Relaxed structures from a DFT study of Mg on Ga's site at the As core of the perfect 60° dislocation in GaAs (F-43m)

They can include metastable forms and reference structures, such as a clean host or a free molecule. Learned potentials proposed many of the starting structures, and made any amorphous part.

The defect in the dipole's cell (As288Ga287Mg, charge -1), relaxed in r2SCAN:
576
Lattice="18.9511 -19.7375 -0.8986 22.6495 19.7375 0.508 0 0 16.0337" pbc="T T T"
As 24.823 -0.432 -0.231
As 23.019 -3.709 0.01
Ga 18.346 -2.886 0.003
Ga 25.321 -2.869 0.012
Ga 23.182 -6.172 0.14
As 16.118 -3.76 0.085
As 20.648 -16.863 0.212
Ga 23.031 -16.03 0.207
As 23.194 -13.561 0.236
As 25.609 -10.273 0.23
Ga 20.93 -9.454 0.222
As 20.877 -6.994 0.162
As 27.959 -6.918 0.205
Ga 16.27 -6.198 0.227
As 30.337 -3.431 0.188
Ga 16.127 -16.036 0.27
As 16.279 -13.584 0.328
Ga 25.558 -12.765 0.252
Ga 18.584 -12.743 0.267
As 18.627 -10.288 0.267
Ga 27.955 -9.439 0.268
Ga 30.299 -5.989 0.271
Ga 14.079 -9.494 0.399
As 14.024 -7.083 0.408
Ga 11.663 -3.044 0.427
As 11.131 -0.664 0.375
As 11.787 -10.287 0.516
Ga 32.874 -2.735 0.496
Ga 9.48 -6.363 0.624
As 7.164 -7.048 0.73
As 40.423 -0.439 0.667
As 33.501 -0.315 0.741
Ga 35.913 0.448 0.696
As 9.468 -3.982 0.751
As 36.462 2.87 0.841
Ga 5.154 -2.859 0.89
Ga 32.139 3.973 1.012
Ga 34.446 7.048 0.965
As 5.705 -0.444 1.078
Ga 8.139 0.325 1.065
Ga 1.197 0.438 1.052
As 8.823 2.742 1.136
As 29.902 3.114 1.148
As 32.133 6.36 1.064
As 11.316 6 1.244
Ga 27.562 7.079 1.243
Ga 29.816 10.285 1.168
Ga 11.357 3.443 1.253
Ga 13.649 6.92 1.321
As 13.656 9.445 1.273
As 27.523 9.497 1.261
Ga 16 10.271 1.348
Ga 25.328 13.587 1.346
Ga 25.443 3.745 1.413
As 18.402 6.149 1.405
As 25.314 6.189 1.354
Ga 20.707 6.98 1.403
As 20.666 9.442 1.377
Ga 22.971 10.279 1.354
As 23.023 12.735 1.385
As 16.061 12.76 1.355
Ga 18.421 13.557 1.399
As 25.488 16.038 1.431
As 14.439 -0.556 1.526
As 16.247 2.827 1.453
As 23.209 2.861 1.502
Ga 18.547 3.681 1.486
As 18.617 16.021 1.461
Ga 20.993 16.862 1.47
As 21.362 -0.443 1.745
Ga 16.666 0.374 1.658
Ga 23.616 0.421 1.729
As 28.275 -0.354 1.773
As 19.534 -3.721 2.026
Ga 21.803 -2.883 1.987
As 26.607 -3.655 2.061
Ga 14.93 -2.941 2.061
Ga 28.949 -2.767 2.12
Ga 30.268 0.908 2.071
Ga 19.541 -16.025 2.224
Ga 22.044 -12.736 2.241
As 22.097 -10.27 2.228
Ga 24.426 -9.452 2.224
As 17.429 -7.02 2.228
As 24.392 -6.976 2.16
Ga 19.704 -6.175 2.161
Ga 26.717 -6.135 2.184
As 17.203 -16.886 2.261
As 19.714 -13.567 2.263
As 29.119 -10.318 2.291
Ga 17.49 -9.464 2.278
As 31.475 -6.885 2.306
Ga 15.188 -12.738 2.352
As 15.209 -10.31 2.384
Ga 12.877 -6.269 2.418
As 12.749 -3.858 2.42
Ga 10.644 -9.516 2.544
Ga 33.852 -6.121 2.454
As 34.011 -3.635 2.507
As 10.615 -7.119 2.605
Ga 36.448 -2.861 2.571
As 36.967 -0.431 2.689
Ga 39.351 0.42 2.68
Ga 6.076 -6.207 2.758
Ga 8.462 -3.103 2.796
Ga 32.57 0.733 2.79
As 6.155 -3.777 2.863
Ga 35.465 3.791 2.866
As 35.542 6.211 2.947
As 33.172 3.088 2.984
As 9.044 -0.732 3.096
As 2.267 -0.418 3.05
Ga 4.65 0.432 3.079
As 5.208 2.861 3.109
Ga 7.659 3.616 3.137
Ga 30.998 7.121 3.092
Ga 28.761 3.909 3.169
As 7.762 6.111 3.161
As 28.719 6.315 3.23
Ga 10.142 6.887 3.228
As 30.967 9.52 3.15
As 12.666 2.698 3.297
Ga 12.487 10.319 3.256
Ga 26.394 10.308 3.282
As 26.425 12.742 3.333
Ga 13.146 0.221 3.413
As 26.598 2.917 3.423
Ga 14.984 3.629 3.415
As 14.876 6.119 3.35
As 21.881 6.16 3.412
Ga 17.203 6.963 3.395
Ga 24.16 7.008 3.362
As 17.177 9.443 3.361
As 24.112 9.456 3.35
Ga 19.506 10.262 3.381
As 19.568 12.728 3.401
Ga 21.897 13.563 3.399
Ga 24.424 16.887 3.449
As 19.763 2.856 3.516
Ga 22.036 3.703 3.491
As 22.088 16.02 3.466
As 17.898 -0.45 3.713
Ga 20.155 0.408 3.708
Ga 27.043 0.501 3.724
As 24.824 -0.432 3.778
As 23.027 -3.709 4.019
Ga 18.34 -2.884 4.002
Ga 25.327 -2.868 4.022
Ga 23.185 -6.172 4.15
As 16.107 -3.76 4.082
As 20.649 -16.862 4.221
Ga 23.032 -16.028 4.217
As 23.194 -13.559 4.245
As 25.609 -10.272 4.238
Ga 20.933 -9.456 4.232
As 20.881 -6.995 4.172
As 27.959 -6.917 4.213
Ga 16.273 -6.199 4.23
As 30.336 -3.431 4.197
Ga 16.128 -16.041 4.281
As 16.282 -13.59 4.34
Ga 25.557 -12.765 4.258
Ga 18.586 -12.745 4.276
As 18.631 -10.291 4.276
Ga 27.954 -9.437 4.275
Ga 30.299 -5.988 4.279
Ga 14.076 -9.485 4.398
As 14.019 -7.067 4.402
Ga 11.645 -3.024 4.427
As 11.137 -0.646 4.388
As 11.788 -10.287 4.526
Ga 32.874 -2.736 4.504
Ga 9.48 -6.363 4.639
As 7.165 -7.046 4.74
As 40.422 -0.438 4.675
As 33.501 -0.315 4.75
Ga 35.913 0.447 4.705
As 9.466 -3.981 4.768
Ga 5.171 -2.859 4.894
As 36.462 2.869 4.85
Ga 32.139 3.974 5.02
Ga 34.448 7.047 4.974
As 5.707 -0.442 5.085
Ga 8.14 0.322 5.082
Ga 1.196 0.44 5.059
As 8.825 2.741 5.146
As 32.133 6.362 5.073
As 29.902 3.115 5.157
Ga 29.818 10.286 5.177
Ga 11.36 3.444 5.266
As 11.316 6.001 5.254
Ga 13.65 6.921 5.331
Ga 27.563 7.08 5.251
As 13.656 9.446 5.281
As 27.525 9.499 5.27
Ga 25.445 3.746 5.421
As 18.404 6.152 5.413
As 25.315 6.19 5.362
Ga 20.709 6.982 5.411
As 20.668 9.444 5.386
Ga 16 10.271 5.356
Ga 22.973 10.281 5.362
As 23.026 12.737 5.392
As 16.061 12.761 5.363
Ga 18.421 13.557 5.407
Ga 25.332 13.589 5.354
As 25.5 16.04 5.434
As 14.444 -0.548 5.542
As 16.251 2.831 5.464
As 23.211 2.862 5.51
Ga 18.551 3.684 5.495
As 18.615 16.021 5.47
Ga 20.99 16.863 5.48
Ga 16.672 0.379 5.67
Ga 23.618 0.423 5.738
As 21.364 -0.441 5.755
As 28.275 -0.354 5.781
As 19.535 -3.719 6.024
Ga 21.804 -2.881 5.989
As 26.607 -3.654 6.072
Ga 14.938 -2.935 6.066
Ga 28.949 -2.767 6.13
Ga 30.268 0.909 6.08
Ga 19.542 -16.025 6.234
As 22.098 -10.27 6.239
Ga 24.427 -9.453 6.233
As 17.428 -7.019 6.234
As 24.392 -6.976 6.17
Ga 19.703 -6.174 6.167
Ga 26.718 -6.135 6.194
As 17.204 -16.887 6.272
As 19.715 -13.567 6.274
Ga 22.045 -12.737 6.251
As 29.119 -10.312 6.298
Ga 17.49 -9.464 6.284
As 31.475 -6.882 6.314
Ga 15.187 -12.733 6.357
As 15.206 -10.302 6.386
Ga 12.88 -6.27 6.423
As 12.759 -3.86 6.389
Ga 33.852 -6.119 6.462
As 34.011 -3.634 6.515
Ga 10.644 -9.513 6.554
As 10.617 -7.117 6.617
Ga 36.448 -2.861 6.581
As 36.968 -0.431 6.698
Ga 39.353 0.419 6.69
Ga 6.079 -6.206 6.771
Ga 8.463 -3.094 6.824
Ga 32.57 0.734 6.798
As 6.158 -3.776 6.873
Ga 35.465 3.793 6.875
As 33.173 3.089 6.993
As 35.542 6.214 6.958
As 9.04 -0.723 7.116
As 2.265 -0.417 7.056
Ga 4.646 0.433 7.087
As 5.21 2.862 7.117
Ga 7.661 3.623 7.146
Ga 30.999 7.122 7.101
Ga 28.761 3.91 7.178
As 7.762 6.117 7.167
As 28.719 6.316 7.238
Ga 10.141 6.896 7.236
As 30.968 9.522 7.16
As 12.668 2.702 7.307
Ga 12.487 10.323 7.264
Ga 26.396 10.309 7.291
As 26.427 12.743 7.341
Ga 13.148 0.224 7.434
As 26.598 2.917 7.432
Ga 14.986 3.633 7.425
As 14.878 6.123 7.359
As 21.883 6.162 7.42
Ga 17.205 6.966 7.404
Ga 24.161 7.01 7.371
As 17.178 9.445 7.369
As 24.114 9.458 7.358
Ga 19.507 10.264 7.39
As 19.569 12.73 7.408
Ga 21.899 13.564 7.406
As 19.767 2.859 7.524
Ga 22.039 3.705 7.499
As 22.093 16.021 7.472
Ga 24.43 16.887 7.454
As 17.899 -0.446 7.725
Ga 20.156 0.411 7.717
Ga 27.042 0.501 7.733
As 24.823 -0.431 7.787
As 23.018 -3.708 8.029
Ga 18.357 -2.88 8.002
Ga 25.321 -2.868 8.031
As 16.133 -3.759 8.071
As 20.65 -16.863 8.229
Ga 23.033 -16.03 8.226
As 25.61 -10.273 8.247
Ga 20.931 -9.454 8.24
As 20.878 -6.993 8.181
As 27.959 -6.917 8.223
Ga 16.271 -6.199 8.236
Ga 23.182 -6.171 8.158
As 30.336 -3.431 8.206
Ga 16.127 -16.036 8.289
As 16.28 -13.583 8.348
As 23.195 -13.561 8.255
Ga 25.559 -12.765 8.268
Ga 18.584 -12.742 8.285
As 18.627 -10.287 8.286
Ga 27.955 -9.438 8.286
Ga 30.299 -5.988 8.288
Ga 14.076 -9.481 8.404
As 14.018 -7.065 8.41
Ga 11.674 -3.041 8.416
As 11.143 -0.664 8.396
As 11.787 -10.28 8.538
Ga 32.874 -2.735 8.513
Ga 9.483 -6.357 8.654
As 40.426 -0.439 8.684
Ga 35.913 0.448 8.714
As 7.167 -7.044 8.751
As 9.483 -3.977 8.783
As 33.501 -0.315 8.758
Ga 5.171 -2.861 8.904
As 36.463 2.87 8.858
Ga 32.139 3.976 9.029
Ga 34.447 7.053 8.984
As 5.701 -0.441 9.088
Ga 8.123 0.346 9.094
Ga 1.2 0.439 9.069
As 32.134 6.363 9.081
As 8.832 2.757 9.153
As 29.903 3.116 9.165
Ga 29.818 10.289 9.188
Ga 11.369 3.47 9.272
As 11.317 6.017 9.259
Ga 13.654 6.93 9.339
Ga 27.563 7.081 9.26
As 13.658 9.452 9.289
As 27.525 9.499 9.279
Ga 25.444 3.746 9.43
As 18.406 6.155 9.422
As 25.315 6.191 9.371
Ga 20.711 6.984 9.419
As 20.669 9.446 9.394
Ga 16.002 10.276 9.364
Ga 22.974 10.282 9.37
As 23.026 12.738 9.4
As 16.062 12.764 9.371
Ga 18.423 13.559 9.415
Ga 25.332 13.589 9.362
As 25.5 16.039 9.442
As 14.446 -0.552 9.548
As 16.256 2.84 9.472
As 23.21 2.862 9.52
Ga 18.554 3.687 9.502
As 18.618 16.022 9.477
Ga 20.994 16.863 9.487
Ga 16.666 0.386 9.68
Ga 23.616 0.422 9.747
As 21.362 -0.441 9.765
As 28.275 -0.353 9.79
As 19.52 -3.717 10.042
Ga 14.948 -2.955 10.04
Ga 21.793 -2.882 10.003
As 26.605 -3.654 10.079
Ga 28.948 -2.767 10.138
Ga 30.268 0.91 10.088
Ga 19.543 -16.025 10.242
As 22.097 -10.27 10.247
Ga 24.426 -9.453 10.241
As 17.421 -7.013 10.246
As 24.391 -6.976 10.178
Ga 19.697 -6.172 10.175
Ga 26.716 -6.135 10.202
As 17.204 -16.885 10.279
As 19.714 -13.566 10.281
Ga 22.045 -12.736 10.259
As 29.12 -10.314 10.309
Ga 17.485 -9.458 10.294
As 31.476 -6.882 10.324
Ga 15.185 -12.726 10.367
As 15.201 -10.294 10.397
Ga 12.877 -6.232 10.422
As 12.787 -3.838 10.375
Ga 33.853 -6.119 10.471
As 34.013 -3.634 10.524
Ga 10.643 -9.495 10.566
As 10.617 -7.099 10.637
Ga 36.449 -2.861 10.589
As 36.969 -0.431 10.706
Ga 39.353 0.42 10.697
Ga 6.078 -6.2 10.781
Ga 32.57 0.734 10.807
As 6.171 -3.772 10.877
Ga 8.489 -3.103 10.861
Ga 35.465 3.794 10.883
As 33.173 3.089 11.001
As 35.542 6.215 10.965
As 9.025 -0.704 11.101
As 2.27 -0.419 11.066
Ga 4.655 0.427 11.1
As 5.211 2.858 11.126
Ga 31 7.125 11.109
Ga 7.659 3.624 11.153
Ga 28.761 3.911 11.186
As 7.765 6.117 11.177
As 28.72 6.317 11.247
As 30.97 9.525 11.169
As 12.698 2.745 11.295
Ga 10.145 6.893 11.251
Ga 12.488 10.323 11.274
Ga 26.395 10.309 11.299
As 26.427 12.743 11.349
Ga 13.1 0.253 11.395
As 26.598 2.918 11.44
Ga 15 3.666 11.428
As 14.889 6.147 11.367
As 21.881 6.16 11.429
Ga 17.213 6.979 11.413
Ga 24.159 7.008 11.379
As 17.184 9.455 11.378
As 24.113 9.457 11.367
Ga 19.511 10.269 11.398
As 19.571 12.733 11.417
Ga 21.901 13.565 11.414
As 19.763 2.857 11.534
Ga 22.035 3.703 11.508
As 22.094 16.022 11.48
Ga 24.431 16.887 11.461
As 17.892 -0.45 11.732
Ga 20.15 0.408 11.726
Ga 27.042 0.501 11.741
As 24.823 -0.432 11.795
As 23.018 -3.708 12.036
Ga 18.323 -2.887 12.024
Ga 25.321 -2.869 12.038
As 16.088 -3.753 12.105
As 20.65 -16.863 12.237
Ga 23.033 -16.03 12.233
Ga 20.929 -9.453 12.248
As 20.875 -6.992 12.188
As 27.959 -6.917 12.231
Ga 16.261 -6.189 12.249
Ga 23.18 -6.172 12.166
As 30.336 -3.431 12.214
Ga 16.127 -16.036 12.296
As 23.195 -13.561 12.262
Ga 25.559 -12.765 12.276
Ga 18.584 -12.741 12.293
As 18.626 -10.286 12.293
As 25.61 -10.273 12.256
Ga 27.955 -9.438 12.294
Ga 30.299 -5.988 12.297
As 16.279 -13.583 12.355
Ga 14.07 -9.464 12.415
As 14.005 -7.047 12.421
Mg 11.715 -2.813 12.445
As 11.04 -0.365 12.42
As 11.787 -10.282 12.543
Ga 32.875 -2.735 12.521
Ga 9.46 -6.319 12.665
As 40.425 -0.439 12.692
Ga 35.914 0.448 12.721
As 7.16 -7.053 12.759
As 9.505 -3.96 12.821
As 33.502 -0.315 12.766
Ga 5.17 -2.867 12.906
As 36.463 2.87 12.866
Ga 32.139 3.976 13.037
Ga 34.447 7.053 12.99
As 5.705 -0.453 13.107
Ga 8.138 0.339 13.098
Ga 1.199 0.438 13.076
As 32.133 6.363 13.089
As 8.82 2.753 13.165
As 29.903 3.115 13.173
Ga 29.812 10.284 13.195
Ga 11.357 3.428 13.267
As 11.319 5.997 13.269
Ga 13.648 6.927 13.348
Ga 27.56 7.077 13.268
As 13.657 9.45 13.299
As 27.52 9.494 13.287
Ga 25.442 3.744 13.438
As 18.403 6.15 13.43
As 25.312 6.188 13.38
Ga 20.708 6.98 13.428
As 20.667 9.443 13.402
Ga 16.001 10.274 13.374
Ga 22.972 10.28 13.379
As 23.025 12.735 13.409
As 16.062 12.763 13.38
Ga 18.423 13.558 13.424
Ga 25.33 13.586 13.37
As 25.499 16.036 13.449
As 14.42 -0.567 13.538
As 16.246 2.829 13.477
As 23.208 2.86 13.528
Ga 18.545 3.68 13.513
As 18.618 16.022 13.486
Ga 20.994 16.863 13.495
Ga 16.645 0.368 13.681
As 21.361 -0.442 13.771
As 28.275 -0.354 13.798
Ga 23.615 0.42 13.755
As 19.522 -3.719 14.048
Ga 21.793 -2.883 14.009
As 26.605 -3.655 14.087
Ga 14.901 -2.964 14.111
Ga 28.948 -2.767 14.145
Ga 30.268 0.909 14.096
Ga 19.542 -16.025 14.249
Ga 24.425 -9.453 14.249
As 24.391 -6.976 14.186
Ga 19.697 -6.173 14.185
Ga 26.716 -6.135 14.21
As 17.204 -16.885 14.287
As 19.714 -13.567 14.289
Ga 22.045 -12.736 14.266
As 22.096 -10.27 14.254
As 29.12 -10.316 14.317
Ga 17.485 -9.459 14.302
As 17.421 -7.015 14.252
As 31.475 -6.883 14.332
Ga 15.184 -12.727 14.372
As 15.201 -10.295 14.401
Ga 12.882 -6.266 14.47
Ga 33.852 -6.119 14.48
As 12.741 -3.892 14.476
As 34.012 -3.634 14.532
Ga 10.639 -9.509 14.57
As 10.614 -7.118 14.626
Ga 36.449 -2.861 14.597
As 36.968 -0.431 14.714
Ga 39.353 0.42 14.705
Ga 6.07 -6.209 14.784
Ga 8.436 -3.123 14.813
Ga 32.571 0.734 14.814
As 6.131 -3.781 14.901
Ga 35.465 3.793 14.891
As 33.173 3.089 15.009
As 35.541 6.214 14.972
As 9.03 -0.748 15.122
As 2.265 -0.419 15.076
Ga 4.647 0.427 15.103
As 5.208 2.858 15.134
Ga 30.997 7.12 15.118
Ga 7.655 3.625 15.161
Ga 28.76 3.908 15.195
As 7.763 6.117 15.188
As 30.965 9.518 15.176
As 12.662 2.694 15.318
As 28.718 6.314 15.255
Ga 10.145 6.889 15.25
Ga 12.487 10.322 15.282
Ga 26.391 10.305 15.307
Ga 13.131 0.216 15.425
As 26.597 2.916 15.448
Ga 14.979 3.628 15.437
As 14.875 6.119 15.374
As 21.88 6.158 15.437
Ga 17.202 6.963 15.42
Ga 24.158 7.006 15.388
As 17.177 9.443 15.386
As 24.11 9.454 15.376
Ga 19.506 10.262 15.406
As 19.569 12.728 15.425
As 26.42 12.738 15.359
Ga 21.899 13.562 15.423
As 19.762 2.855 15.542
Ga 22.035 3.702 15.516
As 22.093 16.02 15.489
Ga 24.431 16.886 15.469
As 17.892 -0.454 15.735
Ga 20.149 0.407 15.732
Ga 27.042 0.5 15.749
